Relaxed crystal structures

YAl2ThO5N (Pmc21), relaxed in r2SCAN:
{"group": "Pmc2_1", "cell": {"a": 7.657, "b": 5.247, "c": 5.311}, "sites": [["Th", "2a", 0, 0.7469, 0.045], ["Y", "2b", 0.5, 0.7557, 0.9657], ["Al", "4c", 0.2573, 0.2486, 0.0148], ["N", "2a", 0, 0.8112, 0.506], ["O", "2b", 0.5, 0.6732, 0.5363], ["O", "4c", 0.2274, 0.4542, 0.3127], ["O", "4c", 0.2983, 0.0437, 0.7226]]}

YAl3O6 (Pmc21), relaxed in r2SCAN:
{"group": "Pmc2_1", "cell": {"a": 7.353, "b": 4.994, "c": 5.122}, "sites": [["Al", "2a", 0, 0.769, 0.07], ["Y", "2b", 0.5, 0.7747, 0.9873], ["Al", "4c", 0.2383, 0.252, 0.042], ["O", "2a", 0, 0.8767, 0.4561], ["O", "2b", 0.5, 0.658, 0.5614], ["O", "4c", 0.1788, 0.417, 0.382], ["O", "4c", 0.2947, 0.0515, 0.7447]]}

YAl3O6 (Pc), relaxed in r2SCAN:
{"group": "Pc", "cell": {"a": 7.448, "b": 4.931, "c": 5.143, "beta": 92.71}, "sites": [["Al", "2a", 0.015, 0.7525, 0.07], ["Y", "2a", 0.4909, 0.7701, 0.9819], ["Al", "2a", 0.2188, 0.2485, 0.0171], ["Al", "2a", 0.7591, 0.241, 0.0485], ["O", "2a", -0.0179, 0.8894, 0.4469], ["O", "2a", 0.4684, 0.6641, 0.5534], ["O", "2a", 0.1456, 0.4418, 0.3141], ["O", "2a", 0.8053, 0.4138, 0.417], ["O", "2a", 0.2581, 0.0753, 0.6988], ["O", "2a", 0.6763, 0.0401, 0.7592]]}

YAl2O3N (Cmcm), relaxed in r2SCAN:
{"group": "Cmcm", "cell": {"a": 2.969, "b": 9.579, "c": 9.532}, "sites": [["Y", "4c", 0, 0.3917, 0.25], ["Al", "8f", 0, 0.1278, 0.0621], ["O", "4c", 0, 0.0678, 0.25], ["O", "8f", 0, 0.2316, 0.6071], ["N", "4b", 0, 0.5, 0]]}

YScAl2O3N2 (Cmcm), relaxed in r2SCAN:
{"group": "Cmcm", "cell": {"a": 3.005, "b": 9.88, "c": 12.364}, "sites": [["Y", "4c", 0, 0.5244, 0.25], ["Sc", "4a", 0, 0, 0], ["Al", "8f", 0, 0.2613, 0.1044], ["O", "4c", 0, 0.193, 0.25], ["O", "8f", 0, 0.105, 0.6445], ["N", "8f", 0, 0.3553, 0.5551]]}

Y2MgAl4TiO12 (Pm), relaxed in r2SCAN:
{"group": "Pm", "cell": {"a": 5.258, "b": 7.274, "c": 4.999, "beta": 90.37}, "sites": [["Ti", "1a", 0.8305, 0, 0.9818], ["Mg", "1b", 0.1963, 0.5, 0.4884], ["Y", "1a", 0.31, 0, 0.5203], ["Y", "1b", 0.6934, 0.5, 0.019], ["Al", "2c", 0.7525, 0.2538, 0.4994], ["Al", "2c", 0.2443, 0.255, 0.0108], ["O", "1a", 0.1979, 0, 0.0931], ["O", "1b", 0.7992, 0.5, 0.5907], ["O", "1a", 0.7215, 0, 0.3534], ["O", "1b", 0.2794, 0.5, 0.8857], ["O", "2c", 0.027, 0.1828, 0.7203], ["O", "2c", 0.9487, 0.2918, 0.2005], ["O", "2c", 0.5645, 0.183, 0.8194], ["O", "2c", 0.4374, 0.3025, 0.3211]]}

YScAl2O6 (I41/a), relaxed in r2SCAN:
{"group": "I4_1/a", "origin": 2, "cell": {"a": 12.11, "c": 11.979}, "sites": [["Y", "16f", 0.1237, -0.0034, 0.7551], ["Sc", "8e", 0, 0.25, 0.3716], ["Sc", "8d", 0, 0, 0.5], ["Al", "8c", 0, 0, 0], ["Al", "4a", 0, 0.25, 0.125], ["Al", "4b", 0, 0.25, 0.625], ["Al", "16f", 0.1255, 0.0066, 0.2469], ["O", "16f", 0.0299, 0.0641, 0.3416], ["O", "16f", 0.0344, 0.9515, 0.147], ["O", "16f", 0.2217, 0.1039, 0.1971], ["O", "16f", 0.2158, 0.9092, 0.3074], ["O", "16f", 0.9407, 0.1608, 0.5248], ["O", "16f", 0.9007, 0.2042, 0.2233]]}

YScAl2O6 (C2/c), relaxed in r2SCAN:
{"group": "C2/c", "cell": {"a": 10.029, "b": 8.822, "c": 5.441, "beta": 103.93}, "sites": [["Y", "4e", 0, 0.1819, 0.25], ["Sc", "4e", 0, 0.5924, 0.25], ["Al", "8f", 0.2095, 0.0967, 0.7733], ["O", "8f", 0.1104, 0.399, 0.1338], ["O", "8f", 0.1261, 0.2592, 0.6352], ["O", "8f", 0.1413, 0.0369, 0.0285]]}
